Relaxed crystal structures

CuSe6Cl2 (P-1), relaxed in r2SCAN+rVV10:
{"group": "P-1", "cell": {"a": 4.102, "b": 7.598, "c": 7.828, "alpha": 68.15, "beta": 87.08, "gamma": 82.43}, "sites": [["Cu", "1a", 0, 0, 0], ["Se", "2i", 0.068, 0.5217, 0.7687], ["Se", "2i", 0.1598, 0.7264, 0.2835], ["Se", "2i", 0.1747, 0.2197, 0.4795], ["Cl", "2i", 0.4066, 0.8638, 0.868]]}

CuBrCl (Cm), relaxed in r2SCAN+rVV10:
{"group": "Cm", "cell": {"a": 6.965, "b": 3.379, "c": 6.941, "beta": 121.72}, "sites": [["Cu", "2a", 0, 0, 0], ["Cl", "2a", 0.5108, 0, 0.227], ["Br", "2a", 0.4919, 0, 0.7483]]}

CuBrCl (P21), relaxed in r2SCAN+rVV10:
{"group": "P2_1", "cell": {"a": 5.833, "b": 3.767, "c": 6.146, "beta": 95}, "sites": [["Cu", "2a", 0.0014, 0, 0.2424], ["Br", "2a", 0.245, 0.0756, 0.5811], ["Cl", "2a", 0.7738, 0.9149, 0.923]]}

Cu(OH)Cl (P21), relaxed in r2SCAN+rVV10:
{"group": "P2_1", "cell": {"a": 6.015, "b": 3.515, "c": 5.533, "beta": 114.22}, "sites": [["Cu", "2a", 0.0181, 0, 0.2361], ["Cl", "2a", 0.2572, 0.0938, 0.6742], ["O", "2a", 0.8345, 0.9435, 0.8572], ["H", "2a", 0.6592, 0.9256, 0.8008]]}

CuICl (Cm), relaxed in r2SCAN+rVV10:
{"group": "Cm", "cell": {"a": 7.453, "b": 3.489, "c": 7.195, "beta": 121.99}, "sites": [["Cu", "2a", 0, 0, 0], ["Cl", "2a", 0.5169, 0, 0.2165], ["I", "2a", 0.5003, 0, 0.7328]]}

CuICl (P21/c), relaxed in r2SCAN+rVV10:
{"group": "P2_1/c", "cell": {"a": 7.12, "b": 6.975, "c": 7.399, "beta": 118.19}, "sites": [["Cu", "4e", 0.0076, 0.1236, 0.2626], ["I", "4e", 0.2722, 0.3748, 0.2446], ["Cl", "4e", 0.8028, 0.3728, 0.2607]]}

CuBrCl (Cm), relaxed in r2SCAN:
{"group": "Cm", "cell": {"a": 7.201, "b": 3.386, "c": 7.238, "beta": 121.41}, "sites": [["Cu", "2a", 0, 0, 0], ["Cl", "2a", 0.51, 0, 0.2168], ["Br", "2a", 0.4932, 0, 0.7595]]}

Cu2Br3Cl (P1), relaxed in optB86b-vdW:
{"group": "P1", "cell": {"a": 3.959, "b": 6.878, "c": 6.782, "alpha": 90.15, "beta": 116.39, "gamma": 64.2}, "sites": [["Cu", "1a", 0, 0.004, 0], ["Cu", "1a", 0.0088, 0.4955, 0.0025], ["Cl", "1a", 0.0082, 0.2496, 0.2286], ["Br", "1a", 0.0177, 0.7469, 0.2532], ["Br", "1a", 1.0049, 0.2492, 0.7444], ["Br", "1a", 1.001, 0.7497, 0.7536]]}

Rb2CuBr2Cl2 (Cmce), relaxed in r2SCAN+rVV10:
{"group": "Cmce", "cell": {"a": 16.259, "b": 7.117, "c": 7.117}, "sites": [["Cu", "4a", 0, 0, 0], ["Rb", "8d", 0.3658, 0, 0], ["Br", "8d", 0.1555, 0, 0], ["Cl", "8f", 0, 0.2245, 0.2244]]}
